Relaxed structures from a DFT study of CH3CH2C adsorbed on Al-terminated RuAl(100)

They can include metastable forms and reference structures, such as a clean host or a free molecule. Learned potentials proposed many of the starting structures, and made any amorphous part.

A slab (Al48C3H5Ru36), relaxed in rev-vdW-DF2 with the first 48 atoms held:
92
Lattice="10.7907 0 0 -4.1503 9.9606 0 0 0 27.5" pbc="T T F"
Al 0 0 6
Al 4.15 0.83 6
Al 8.3 1.66 6
Al 1.66 2.49 6
Al 5.81 3.32 6
Al -0.83 4.15 6
Al 3.32 4.98 6
Al 7.471 5.81 6
Al 0.83 6.64 6
Al 4.98 7.471 6
Al -1.66 8.3 6
Al 2.49 9.131 6
Ru 2.075 0.415 7.496
Ru 6.225 1.245 7.496
Ru -0.415 2.075 7.496
Ru 3.735 2.905 7.496
Ru 7.886 3.735 7.496
Ru 1.245 4.565 7.496
Ru 5.395 5.395 7.496
Ru -1.245 6.225 7.496
Ru 2.905 7.056 7.496
Ru 7.055 7.886 7.496
Ru 0.415 8.716 7.496
Ru 4.565 9.546 7.496
Al 0 0 8.993
Al 4.15 0.83 8.993
Al 8.3 1.66 8.993
Al 1.66 2.49 8.993
Al 5.81 3.32 8.993
Al -0.83 4.15 8.993
Al 3.32 4.98 8.993
Al 7.471 5.81 8.993
Al 0.83 6.64 8.993
Al 4.98 7.471 8.993
Al -1.66 8.3 8.993
Al 2.49 9.131 8.993
Ru 2.075 0.415 10.489
Ru 6.225 1.245 10.489
Ru -0.415 2.075 10.489
Ru 3.735 2.905 10.489
Ru 7.886 3.735 10.489
Ru 1.245 4.565 10.489
Ru 5.395 5.395 10.489
Ru -1.245 6.225 10.489
Ru 2.905 7.056 10.489
Ru 7.055 7.886 10.489
Ru 0.415 8.716 10.489
Ru 4.565 9.546 10.489
Al 4.144 0.828 11.975
Al 8.284 1.665 11.964
Al 1.674 2.489 11.985
Al 5.821 3.321 11.979
Al -0.837 4.163 11.985
Al 3.315 4.979 11.966
Al 7.471 5.804 11.975
Al 0.831 6.635 11.966
Al 4.98 7.468 11.966
Al -1.664 8.311 11.98
Al 2.488 9.13 11.967
Al -4.139 9.947 11.964
Ru -0.415 2.075 13.437
Ru 6.231 1.243 13.533
Ru 3.727 2.904 13.536
Ru 1.24 4.559 13.495
Ru 5.401 5.396 13.518
Ru -1.243 6.218 13.536
Ru 2.905 7.056 13.546
Ru 7.051 7.889 13.533
Ru 0.414 8.721 13.518
Ru 4.564 9.543 13.514
Ru 2.067 0.439 13.579
Ru 7.91 3.738 13.578
Al 10.773 0.033 14.783
Al 4.155 0.838 14.805
Al 8.337 1.657 14.783
Al 5.802 3.321 14.79
Al 3.312 4.966 14.774
Al 7.476 5.818 14.804
Al 0.82 6.628 14.775
Al 4.98 7.469 14.796
Al -1.656 8.294 14.79
Al 2.489 9.13 14.796
Al 1.619 2.507 14.962
Al -0.8 4.118 14.961
C 0.933 4.099 15.889
C 1.479 4.931 17.02
H 2.605 5.034 17.008
H 1.144 6.013 16.994
C 1.092 4.379 18.395
H 1.469 3.35 18.5
H -0.004 4.345 18.486
H 1.5 4.994 19.212

A slab (Al48C3H5Ru36), relaxed in rev-vdW-DF2 with the first 48 atoms held:
92
Lattice="10.7907 0 0 -4.1503 9.9606 0 0 0 27.5" pbc="T T F"
Al 0 0 6
Al 4.15 0.83 6
Al 8.3 1.66 6
Al 1.66 2.49 6
Al 5.81 3.32 6
Al -0.83 4.15 6
Al 3.32 4.98 6
Al 7.471 5.81 6
Al 0.83 6.64 6
Al 4.98 7.471 6
Al -1.66 8.3 6
Al 2.49 9.131 6
Ru 2.075 0.415 7.496
Ru 6.225 1.245 7.496
Ru -0.415 2.075 7.496
Ru 3.735 2.905 7.496
Ru 7.886 3.735 7.496
Ru 1.245 4.565 7.496
Ru 5.395 5.395 7.496
Ru -1.245 6.225 7.496
Ru 2.905 7.056 7.496
Ru 7.055 7.886 7.496
Ru 0.415 8.716 7.496
Ru 4.565 9.546 7.496
Al 0 0 8.993
Al 4.15 0.83 8.993
Al 8.3 1.66 8.993
Al 1.66 2.49 8.993
Al 5.81 3.32 8.993
Al -0.83 4.15 8.993
Al 3.32 4.98 8.993
Al 7.471 5.81 8.993
Al 0.83 6.64 8.993
Al 4.98 7.471 8.993
Al -1.66 8.3 8.993
Al 2.49 9.131 8.993
Ru 2.075 0.415 10.489
Ru 6.225 1.245 10.489
Ru -0.415 2.075 10.489
Ru 3.735 2.905 10.489
Ru 7.886 3.735 10.489
Ru 1.245 4.565 10.489
Ru 5.395 5.395 10.489
Ru -1.245 6.225 10.489
Ru 2.905 7.056 10.489
Ru 7.055 7.886 10.489
Ru 0.415 8.716 10.489
Ru 4.565 9.546 10.489
Al 4.155 0.83 11.97
Al 8.289 1.657 11.985
Al 1.677 2.495 11.964
Al 5.816 3.323 11.967
Al -0.832 4.162 11.985
Al 3.307 4.978 11.977
Al 7.47 5.804 11.967
Al 0.83 6.634 11.974
Al 4.978 7.483 11.976
Al -1.658 8.296 11.97
Al 2.496 9.133 11.973
Al 6.642 9.944 11.964
Ru -0.409 2.072 13.439
Ru 2.086 0.408 13.536
Ru 6.239 1.252 13.536
Ru 3.731 2.904 13.522
Ru 7.89 3.732 13.503
Ru 5.388 5.4 13.543
Ru -1.246 6.21 13.536
Ru 2.9 7.059 13.528
Ru 7.055 7.89 13.522
Ru 0.416 8.715 13.523
Ru 1.219 4.555 13.57
Ru 4.565 9.572 13.568
Al 0.002 0.031 14.782
Al 4.172 0.837 14.793
Al 1.633 2.476 14.783
Al 5.818 3.313 14.778
Al 3.312 4.977 14.792
Al 7.479 5.806 14.776
Al 0.821 6.643 14.801
Al 4.98 7.478 14.792
Al -1.659 8.278 14.793
Al 2.484 9.138 14.8
Al 8.334 1.684 14.96
Al -0.842 4.11 14.963
C 8.363 3.414 15.888
H 6.442 3.625 16.977
C 7.524 3.961 17.012
H 7.421 5.088 16.995
C 8.062 3.582 18.394
H 8.099 2.486 18.49
H 9.087 3.964 18.51
H 7.436 3.99 19.203

A slab (Al48C3H5Ru36), relaxed in rev-vdW-DF2 with the first 48 atoms held:
92
Lattice="10.7907 0 0 -4.1503 9.9606 0 0 0 27.5" pbc="T T F"
Al 0 0 6
Al 4.15 0.83 6
Al 8.3 1.66 6
Al 1.66 2.49 6
Al 5.81 3.32 6
Al -0.83 4.15 6
Al 3.32 4.98 6
Al 7.471 5.81 6
Al 0.83 6.64 6
Al 4.98 7.471 6
Al -1.66 8.3 6
Al 2.49 9.131 6
Ru 2.075 0.415 7.496
Ru 6.225 1.245 7.496
Ru -0.415 2.075 7.496
Ru 3.735 2.905 7.496
Ru 7.886 3.735 7.496
Ru 1.245 4.565 7.496
Ru 5.395 5.395 7.496
Ru -1.245 6.225 7.496
Ru 2.905 7.056 7.496
Ru 7.055 7.886 7.496
Ru 0.415 8.716 7.496
Ru 4.565 9.546 7.496
Al 0 0 8.993
Al 4.15 0.83 8.993
Al 8.3 1.66 8.993
Al 1.66 2.49 8.993
Al 5.81 3.32 8.993
Al -0.83 4.15 8.993
Al 3.32 4.98 8.993
Al 7.471 5.81 8.993
Al 0.83 6.64 8.993
Al 4.98 7.471 8.993
Al -1.66 8.3 8.993
Al 2.49 9.131 8.993
Ru 2.075 0.415 10.489
Ru 6.225 1.245 10.489
Ru -0.415 2.075 10.489
Ru 3.735 2.905 10.489
Ru 7.886 3.735 10.489
Ru 1.245 4.565 10.489
Ru 5.395 5.395 10.489
Ru -1.245 6.225 10.489
Ru 2.905 7.056 10.489
Ru 7.055 7.886 10.489
Ru 0.415 8.716 10.489
Ru 4.565 9.546 10.489
Al 0.002 0.003 11.968
Al 4.151 0.831 11.966
Al 8.302 1.666 11.975
Al 1.66 2.49 11.965
Al 5.819 3.308 11.983
Al -0.841 4.149 11.979
Al 3.306 4.984 11.983
Al 7.485 5.806 11.964
Al 0.836 6.646 11.974
Al 4.968 7.485 11.964
Al -1.66 8.303 11.968
Al 2.494 9.118 11.981
Ru 5.389 5.399 13.438
Ru 6.224 1.252 13.536
Ru -0.416 2.076 13.526
Ru 3.737 2.908 13.483
Ru 1.254 4.574 13.525
Ru -1.251 6.229 13.53
Ru 7.056 7.888 13.517
Ru 0.417 8.709 13.518
Ru 4.569 9.543 13.528
Ru 2.078 0.416 13.554
Ru 7.86 3.733 13.57
Ru 2.913 7.025 13.588
Al 10.787 0.003 14.795
Al 4.163 0.842 14.78
Al 8.297 1.655 14.804
Al 1.682 2.521 14.767
Al -0.822 4.151 14.785
Al 7.434 5.81 14.78
Al 0.823 6.63 14.807
Al 4.997 7.442 14.787
Al -1.657 8.302 14.798
Al 2.487 9.137 14.789
Al 5.768 3.359 14.935
Al 3.359 4.942 14.981
C 4.076 3.393 15.96
H 1.595 2.148 17.018
H 4.02 1.479 17.087
C 3.751 2.569 17.193
C 2.316 2.632 17.716
H 1.998 3.678 17.846
H 4.421 2.907 18.007
H 2.194 2.096 18.672

A slab (Al48C3H5Ru36), relaxed in rev-vdW-DF2 with the first 48 atoms held:
92
Lattice="10.7907 0 0 -4.1503 9.9606 0 0 0 27.5" pbc="T T F"
Al 0 0 6
Al 4.15 0.83 6
Al 8.3 1.66 6
Al 1.66 2.49 6
Al 5.81 3.32 6
Al -0.83 4.15 6
Al 3.32 4.98 6
Al 7.471 5.81 6
Al 0.83 6.64 6
Al 4.98 7.471 6
Al -1.66 8.3 6
Al 2.49 9.131 6
Ru 2.075 0.415 7.496
Ru 6.225 1.245 7.496
Ru -0.415 2.075 7.496
Ru 3.735 2.905 7.496
Ru 7.886 3.735 7.496
Ru 1.245 4.565 7.496
Ru 5.395 5.395 7.496
Ru -1.245 6.225 7.496
Ru 2.905 7.056 7.496
Ru 7.055 7.886 7.496
Ru 0.415 8.716 7.496
Ru 4.565 9.546 7.496
Al 0 0 8.993
Al 4.15 0.83 8.993
Al 8.3 1.66 8.993
Al 1.66 2.49 8.993
Al 5.81 3.32 8.993
Al -0.83 4.15 8.993
Al 3.32 4.98 8.993
Al 7.471 5.81 8.993
Al 0.83 6.64 8.993
Al 4.98 7.471 8.993
Al -1.66 8.3 8.993
Al 2.49 9.131 8.993
Ru 2.075 0.415 10.489
Ru 6.225 1.245 10.489
Ru -0.415 2.075 10.489
Ru 3.735 2.905 10.489
Ru 7.886 3.735 10.489
Ru 1.245 4.565 10.489
Ru 5.395 5.395 10.489
Ru -1.245 6.225 10.489
Ru 2.905 7.056 10.489
Ru 7.055 7.886 10.489
Ru 0.415 8.716 10.489
Ru 4.565 9.546 10.489
Al 4.148 0.828 11.966
Al 8.302 1.654 11.972
Al 1.656 2.504 11.98
Al 5.812 3.316 11.969
Al -0.822 4.148 11.973
Al 3.32 4.962 11.965
Al 7.474 5.811 11.969
Al 0.82 6.635 11.983
Al 4.997 7.476 11.966
Al -1.66 8.304 11.965
Al 2.49 9.142 11.982
Al 6.631 9.958 11.978
Ru 2.906 7.048 13.442
Ru 6.223 1.23 13.534
Ru -0.42 2.078 13.531
Ru 3.734 2.91 13.521
Ru 7.886 3.733 13.52
Ru 5.404 5.388 13.533
Ru -1.228 6.225 13.524
Ru 7.056 7.885 13.528
Ru 0.416 8.715 13.49
Ru 2.071 0.42 13.552
Ru 1.244 4.598 13.581
Ru 4.54 9.536 13.562
Al 4.162 0.826 14.782
Al 8.289 1.66 14.799
Al 1.661 2.501 14.795
Al 5.812 3.298 14.791
Al -0.84 4.159 14.803
Al 3.325 5.009 14.787
Al 7.493 5.817 14.787
Al 4.957 7.458 14.78
Al -1.632 8.284 14.768
Al 6.629 9.955 14.792
Al 2.47 9.079 14.934
Al 0.852 6.687 14.98
C 0.923 8.394 15.956
H -1.85 8.595 17.008
H 4.286 0.179 17.079
C 0.304 9.029 17.187
C -0.999 8.421 17.706
H -0.894 7.333 17.835
H 1.05 8.976 18.004
H -1.317 8.869 18.662

A slab (Al48C3H5Ru36), relaxed in rev-vdW-DF2 with the first 48 atoms held:
92
Lattice="10.7907 0 0 -4.1503 9.9606 0 0 0 27.5" pbc="T T F"
Al 0 0 6
Al 4.15 0.83 6
Al 8.3 1.66 6
Al 1.66 2.49 6
Al 5.81 3.32 6
Al -0.83 4.15 6
Al 3.32 4.98 6
Al 7.471 5.81 6
Al 0.83 6.64 6
Al 4.98 7.471 6
Al -1.66 8.3 6
Al 2.49 9.131 6
Ru 2.075 0.415 7.496
Ru 6.225 1.245 7.496
Ru -0.415 2.075 7.496
Ru 3.735 2.905 7.496
Ru 7.886 3.735 7.496
Ru 1.245 4.565 7.496
Ru 5.395 5.395 7.496
Ru -1.245 6.225 7.496
Ru 2.905 7.056 7.496
Ru 7.055 7.886 7.496
Ru 0.415 8.716 7.496
Ru 4.565 9.546 7.496
Al 0 0 8.993
Al 4.15 0.83 8.993
Al 8.3 1.66 8.993
Al 1.66 2.49 8.993
Al 5.81 3.32 8.993
Al -0.83 4.15 8.993
Al 3.32 4.98 8.993
Al 7.471 5.81 8.993
Al 0.83 6.64 8.993
Al 4.98 7.471 8.993
Al -1.66 8.3 8.993
Al 2.49 9.131 8.993
Ru 2.075 0.415 10.489
Ru 6.225 1.245 10.489
Ru -0.415 2.075 10.489
Ru 3.735 2.905 10.489
Ru 7.886 3.735 10.489
Ru 1.245 4.565 10.489
Ru 5.395 5.395 10.489
Ru -1.245 6.225 10.489
Ru 2.905 7.056 10.489
Ru 7.055 7.886 10.489
Ru 0.415 8.716 10.489
Ru 4.565 9.546 10.489
Al -0.002 0.005 11.97
Al 4.153 0.817 11.976
Al 8.3 1.666 11.974
Al 1.66 2.497 11.967
Al 5.823 3.322 11.976
Al -0.828 4.138 11.985
Al 3.314 4.978 11.967
Al 7.454 5.805 11.964
Al 0.842 6.643 11.985
Al 4.975 7.471 11.97
Al -1.662 8.318 11.964
Al 2.484 9.129 11.973
Ru -1.251 6.229 13.439
Ru 2.076 0.411 13.522
Ru 6.23 1.242 13.528
Ru -0.414 2.091 13.536
Ru 3.742 2.901 13.543
Ru 1.24 4.569 13.503
Ru 5.399 5.397 13.522
Ru 2.891 7.049 13.536
Ru 7.044 7.893 13.536
Ru 4.564 9.546 13.523
Ru 7.911 3.745 13.569
Ru 0.415 8.688 13.569
Al -0.002 0.022 14.793
Al 4.15 0.822 14.792
Al 8.31 1.658 14.801
Al 1.651 2.494 14.777
Al 5.818 3.323 14.792
Al 3.313 4.987 14.777
Al 7.498 5.824 14.783
Al 4.959 7.463 14.793
Al -1.663 8.27 14.783
Al 2.496 9.123 14.801
Al -0.819 4.191 14.962
Al 0.797 6.616 14.961
C 0.766 4.885 15.888
H 1.705 3.203 16.987
C 1.6 4.331 17.011
H 2.682 4.668 16.983
C 1.055 4.698 18.394
H 0.03 4.313 18.503
H 1.016 5.792 18.498
H 1.679 4.285 19.202
